Relaxed structures from a DFT study of cyclo[CH(Si)CHCHCHCH] adsorbed on Si-terminated Mo3Si(110)

They can include metastable forms and reference structures, such as a clean host or a free molecule. Learned potentials proposed many of the starting structures, and made any amorphous part.

A slab (C5H5Mo48Si25), relaxed in rev-vdW-DF2 with the first 32 atoms held:
83
Lattice="11.9807 0 0 -3.9936 11.2955 0 0 0 25" pbc="T T F"
Si 5.99 0 6
Si 9.984 1.412 6
Si 1.997 2.824 6
Si 5.99 4.236 6
Si -1.997 5.648 6
Si 1.997 7.06 6
Si 5.99 8.472 6
Si -1.997 9.884 6
Mo 0.499 0.706 6.865
Mo 3.494 0.706 6.865
Mo -0.499 3.53 6.865
Mo 8.486 3.53 6.865
Mo 4.493 6.354 6.865
Mo 7.488 6.354 6.865
Mo 0.499 9.178 6.865
Mo 3.494 9.178 6.865
Mo 7.987 0.706 7.729
Mo 5.99 2.118 7.729
Mo 3.994 3.53 7.729
Mo 1.997 4.942 7.729
Mo 0 6.354 7.729
Mo -1.997 7.766 7.729
Mo 7.987 9.178 7.729
Mo 5.99 10.589 7.729
Mo 1.498 2.118 8.594
Mo 10.483 2.118 8.594
Mo 6.489 4.942 8.594
Mo 9.485 4.942 8.594
Mo 2.496 7.766 8.594
Mo 5.491 7.766 8.594
Mo -1.498 10.589 8.594
Mo 1.498 10.589 8.594
Si 0.007 0.011 9.441
Si 3.986 1.405 9.433
Si 7.998 2.838 9.438
Si -0.013 4.22 9.439
Si 3.983 5.651 9.425
Si 0.013 8.482 9.439
Si 3.987 9.869 9.434
Si 7.976 7.042 9.454
Mo 9.425 0.618 10.312
Mo 6.555 0.779 10.313
Mo 5.431 3.456 10.336
Mo 2.548 3.619 10.333
Mo 1.442 6.264 10.316
Mo -1.45 6.446 10.321
Mo -2.537 9.11 10.287
Mo 6.566 9.24 10.338
Mo 5.94 6.339 11.11
Mo 3.965 7.761 11.137
Mo 2 0.711 11.163
Mo 0.003 2.115 11.164
Mo 9.982 3.522 11.164
Mo 7.989 4.937 11.161
Mo 1.986 9.178 11.164
Mo 0.003 10.598 11.158
Mo 4.428 2.017 12.074
Mo 7.539 2.156 12.096
Mo 0.455 4.865 12.102
Mo 8.427 7.656 12.12
Mo -0.459 7.838 12.099
Mo 4.445 10.525 12.107
Mo 7.558 10.675 12.082
Mo 3.536 5.01 12.16
Si 6.039 0.059 12.694
Si 9.942 1.336 12.689
Si 2.047 2.888 12.704
Si 5.951 4.115 12.716
Si -1.924 5.705 12.7
Si 1.928 6.998 12.68
Si 6.014 8.554 12.702
Si -2.043 9.813 12.675
Si 6.908 6.285 13.522
H 4.129 7.249 14.845
C 4.616 6.316 15.122
H 2.942 4.902 15.298
C 6.071 6.169 15.33
C 4.011 5.102 15.355
C 5.02 4.153 15.783
C 6.237 4.774 15.809
H 6.581 6.972 15.882
H 4.831 3.106 16.014
H 7.193 4.327 16.077

A slab (C5H5Mo48Si25), relaxed in rev-vdW-DF2 with the first 32 atoms held:
83
Lattice="11.9807 0 0 -3.9936 11.2955 0 0 0 25" pbc="T T F"
Si 5.99 0 6
Si 9.984 1.412 6
Si 1.997 2.824 6
Si 5.99 4.236 6
Si -1.997 5.648 6
Si 1.997 7.06 6
Si 5.99 8.472 6
Si -1.997 9.884 6
Mo 0.499 0.706 6.865
Mo 3.494 0.706 6.865
Mo -0.499 3.53 6.865
Mo 8.486 3.53 6.865
Mo 4.493 6.354 6.865
Mo 7.488 6.354 6.865
Mo 0.499 9.178 6.865
Mo 3.494 9.178 6.865
Mo 7.987 0.706 7.729
Mo 5.99 2.118 7.729
Mo 3.994 3.53 7.729
Mo 1.997 4.942 7.729
Mo 0 6.354 7.729
Mo -1.997 7.766 7.729
Mo 7.987 9.178 7.729
Mo 5.99 10.589 7.729
Mo 1.498 2.118 8.594
Mo 10.483 2.118 8.594
Mo 6.489 4.942 8.594
Mo 9.485 4.942 8.594
Mo 2.496 7.766 8.594
Mo 5.491 7.766 8.594
Mo -1.498 10.589 8.594
Mo 1.498 10.589 8.594
Si 0.004 0.013 9.44
Si 3.987 1.399 9.438
Si 7.997 2.832 9.423
Si -0.009 4.222 9.437
Si 4.005 5.658 9.436
Si 7.977 7.049 9.436
Si 0.007 8.485 9.433
Si 3.984 9.881 9.423
Mo 9.43 0.634 10.339
Mo 6.546 0.794 10.326
Mo 5.442 3.443 10.323
Mo 2.557 3.614 10.319
Mo 1.436 6.265 10.32
Mo -1.437 6.443 10.319
Mo -2.558 9.095 10.32
Mo 6.543 9.263 10.321
Mo 9.985 3.531 11.147
Mo 1.996 9.173 11.144
Mo 1.996 0.706 11.161
Mo 0.01 2.127 11.157
Mo 7.992 4.955 11.162
Mo 5.991 6.353 11.159
Mo 3.991 7.75 11.157
Mo -0.008 10.581 11.155
Mo 4.436 2.045 12.1
Mo 7.574 2.274 12.125
Mo 0.455 4.88 12.112
Mo 3.544 5.001 12.11
Mo 8.434 7.703 12.109
Mo -0.453 7.827 12.111
Mo 4.389 10.438 12.095
Mo 7.548 10.652 12.104
Si 5.999 0.045 12.697
Si 9.988 1.351 12.728
Si 2.046 2.89 12.691
Si 5.942 4.184 12.708
Si -1.949 5.711 12.687
Si 1.951 6.996 12.689
Si 6.034 8.526 12.703
Si -2.043 9.815 12.694
Si 7.986 0.729 14.022
C 6.289 0.098 15.925
C 7.755 0.33 15.906
H 5.542 0.889 15.905
H 1.096 9.556 15.937
H 3.459 8.268 16.026
C 3.336 9.35 16.021
C 2.073 10.039 15.967
H 5.42 10.068 16.034
C 4.351 10.269 16.018
H 8.171 1.151 16.504

A slab (C5H5Mo48Si25), relaxed in rev-vdW-DF2 with the first 32 atoms held:
83
Lattice="11.9807 0 0 -3.9936 11.2955 0 0 0 25" pbc="T T F"
Si 5.99 0 6
Si 9.984 1.412 6
Si 1.997 2.824 6
Si 5.99 4.236 6
Si -1.997 5.648 6
Si 1.997 7.06 6
Si 5.99 8.472 6
Si -1.997 9.884 6
Mo 0.499 0.706 6.865
Mo 3.494 0.706 6.865
Mo -0.499 3.53 6.865
Mo 8.486 3.53 6.865
Mo 4.493 6.354 6.865
Mo 7.488 6.354 6.865
Mo 0.499 9.178 6.865
Mo 3.494 9.178 6.865
Mo 7.987 0.706 7.729
Mo 5.99 2.118 7.729
Mo 3.994 3.53 7.729
Mo 1.997 4.942 7.729
Mo 0 6.354 7.729
Mo -1.997 7.766 7.729
Mo 7.987 9.178 7.729
Mo 5.99 10.589 7.729
Mo 1.498 2.118 8.594
Mo 10.483 2.118 8.594
Mo 6.489 4.942 8.594
Mo 9.485 4.942 8.594
Mo 2.496 7.766 8.594
Mo 5.491 7.766 8.594
Mo -1.498 10.589 8.594
Mo 1.498 10.589 8.594
Si 0.012 0.001 9.428
Si 3.98 1.399 9.435
Si 7.993 2.839 9.435
Si 4.007 5.657 9.438
Si 7.98 7.043 9.437
Si 0.005 8.487 9.438
Si 3.99 9.881 9.432
Si -0.018 4.214 9.451
Mo 6.532 0.795 10.316
Mo 5.425 3.444 10.318
Mo 2.539 3.622 10.33
Mo 1.455 6.296 10.279
Mo -1.427 6.429 10.334
Mo -2.556 9.091 10.319
Mo 6.557 9.249 10.317
Mo 9.429 0.63 10.353
Mo 0.009 2.079 11.118
Mo 2.01 0.695 11.158
Mo 9.961 3.526 11.158
Mo 7.972 4.943 11.161
Mo 5.982 6.353 11.166
Mo 4.001 7.775 11.159
Mo 2.004 9.189 11.155
Mo 0.003 10.583 11.166
Mo 4.434 2.054 12.115
Mo 7.505 2.177 12.092
Mo 0.462 4.899 12.098
Mo 3.536 5.015 12.093
Mo 8.435 7.698 12.113
Mo -0.439 7.84 12.095
Mo 4.417 10.486 12.086
Mo 7.535 10.625 12.097
Si 6.028 0.069 12.697
Si 2.028 2.884 12.721
Si 5.933 4.168 12.694
Si -1.958 5.728 12.711
Si 1.962 7.012 12.672
Si 6.037 8.531 12.699
Si -2.043 9.812 12.697
Si 9.913 1.306 12.756
Si -0.629 3.142 13.44
H 0.729 1.007 15.206
C -0.492 2.925 15.393
C 0.714 2.068 15.451
H 10.532 2.522 15.745
C 1.778 2.849 15.837
H 2.809 2.511 15.937
C -0.034 4.249 15.874
H -0.676 5.122 15.963
C 1.314 4.19 16.099
H 1.949 5.023 16.396

A slab (C5H5Mo48Si25), relaxed in rev-vdW-DF2 with the first 32 atoms held:
83
Lattice="11.9807 0 0 -3.9936 11.2955 0 0 0 25" pbc="T T F"
Si 5.99 0 6
Si 9.984 1.412 6
Si 1.997 2.824 6
Si 5.99 4.236 6
Si -1.997 5.648 6
Si 1.997 7.06 6
Si 5.99 8.472 6
Si -1.997 9.884 6
Mo 0.499 0.706 6.865
Mo 3.494 0.706 6.865
Mo -0.499 3.53 6.865
Mo 8.486 3.53 6.865
Mo 4.493 6.354 6.865
Mo 7.488 6.354 6.865
Mo 0.499 9.178 6.865
Mo 3.494 9.178 6.865
Mo 7.987 0.706 7.729
Mo 5.99 2.118 7.729
Mo 3.994 3.53 7.729
Mo 1.997 4.942 7.729
Mo 0 6.354 7.729
Mo -1.997 7.766 7.729
Mo 7.987 9.178 7.729
Mo 5.99 10.589 7.729
Mo 1.498 2.118 8.594
Mo 10.483 2.118 8.594
Mo 6.489 4.942 8.594
Mo 9.485 4.942 8.594
Mo 2.496 7.766 8.594
Mo 5.491 7.766 8.594
Mo -1.498 10.589 8.594
Mo 1.498 10.589 8.594
Si 0.01 0.01 9.438
Si 3.984 1.401 9.433
Si 7.997 2.836 9.437
Si -0.011 4.227 9.44
Si 4.001 5.661 9.437
Si 7.983 7.048 9.423
Si -0.001 8.482 9.423
Si 3.988 9.87 9.437
Mo 9.426 0.62 10.319
Mo 6.553 0.794 10.32
Mo 5.428 3.443 10.319
Mo 2.554 3.616 10.319
Mo 1.435 6.275 10.321
Mo -1.448 6.429 10.338
Mo -2.56 9.095 10.327
Mo 6.556 9.253 10.324
Mo 7.986 4.941 11.147
Mo 0.004 10.592 11.144
Mo 2.003 0.717 11.155
Mo 0.001 2.118 11.161
Mo 9.978 3.517 11.156
Mo 5.981 6.345 11.162
Mo 3.995 7.765 11.159
Mo 2.01 9.185 11.158
Mo 4.451 2.054 12.11
Mo 7.532 2.18 12.112
Mo 0.46 4.864 12.103
Mo 3.536 5.011 12.109
Mo 8.37 7.631 12.127
Mo -0.39 7.912 12.093
Mo 4.455 10.522 12.11
Mo 7.539 10.667 12.101
Si 6.035 0.064 12.689
Si 9.939 1.343 12.691
Si 2.046 2.89 12.693
Si 5.947 4.17 12.687
Si -1.938 5.662 12.726
Si 1.959 7 12.704
Si 6.024 8.534 12.708
Si -2.034 9.859 12.699
Si -2.011 7.757 14.025
C -1.718 8.042 15.92
H 0.191 6.806 16.047
C -0.262 7.795 16.047
C -1.848 9.521 15.969
H -2.796 10.055 15.951
C -0.588 10.063 16.037
H -0.354 11.127 16.032
C 0.385 9.002 16.08
H 1.465 9.145 16.102
H -2.424 7.425 16.49

A slab (C5H5Mo48Si25), relaxed in rev-vdW-DF2 with the first 32 atoms held:
83
Lattice="11.9807 0 0 -3.9936 11.2955 0 0 0 25" pbc="T T F"
Si 5.99 0 6
Si 9.984 1.412 6
Si 1.997 2.824 6
Si 5.99 4.236 6
Si -1.997 5.648 6
Si 1.997 7.06 6
Si 5.99 8.472 6
Si -1.997 9.884 6
Mo 0.499 0.706 6.865
Mo 3.494 0.706 6.865
Mo -0.499 3.53 6.865
Mo 8.486 3.53 6.865
Mo 4.493 6.354 6.865
Mo 7.488 6.354 6.865
Mo 0.499 9.178 6.865
Mo 3.494 9.178 6.865
Mo 7.987 0.706 7.729
Mo 5.99 2.118 7.729
Mo 3.994 3.53 7.729
Mo 1.997 4.942 7.729
Mo 0 6.354 7.729
Mo -1.997 7.766 7.729
Mo 7.987 9.178 7.729
Mo 5.99 10.589 7.729
Mo 1.498 2.118 8.594
Mo 10.483 2.118 8.594
Mo 6.489 4.942 8.594
Mo 9.485 4.942 8.594
Mo 2.496 7.766 8.594
Mo 5.491 7.766 8.594
Mo -1.498 10.589 8.594
Mo 1.498 10.589 8.594
Si 0.005 0.014 9.437
Si 3.994 1.402 9.423
Si 7.991 2.835 9.423
Si -0.007 4.223 9.436
Si 4.005 5.657 9.44
Si 7.977 7.047 9.437
Si 0.01 8.483 9.433
Si 3.983 9.874 9.438
Mo 9.418 0.631 10.324
Mo 6.553 0.789 10.328
Mo 5.441 3.454 10.338
Mo 2.559 3.609 10.32
Mo 1.44 6.268 10.319
Mo -1.434 6.441 10.319
Mo -2.559 9.09 10.32
Mo 6.548 9.264 10.319
Mo 7.988 4.943 11.147
Mo -0.004 10.587 11.144
Mo 1.983 0.699 11.157
Mo -0.001 2.119 11.159
Mo 9.994 3.538 11.162
Mo 5.996 6.367 11.156
Mo 3.993 7.766 11.161
Mo 1.99 9.167 11.156
Mo 4.384 1.972 12.093
Mo 7.605 2.252 12.127
Mo 0.457 4.872 12.109
Mo 3.533 5.019 12.103
Mo 8.442 7.703 12.112
Mo -0.457 7.83 12.11
Mo 4.441 10.512 12.1
Mo 7.526 10.657 12.11
Si 6.027 0.024 12.7
Si 9.95 1.349 12.708
Si 2.034 2.884 12.703
Si 5.931 4.221 12.726
Si -1.953 5.714 12.687
Si 1.947 6.994 12.693
Si 6.035 8.541 12.691
Si -2.042 9.819 12.689
Si 6.007 2.127 14.024
C 5.697 1.835 15.916
C 5.856 0.36 15.965
C 4.234 2.052 16.025
H 3.76 3.032 16.02
H 0.402 10.019 16.009
C 0.614 11.088 16.017
H 2.822 11.141 15.957
H 2.535 0.667 16.058
C 3.612 0.832 16.05
H 6.382 2.466 16.496
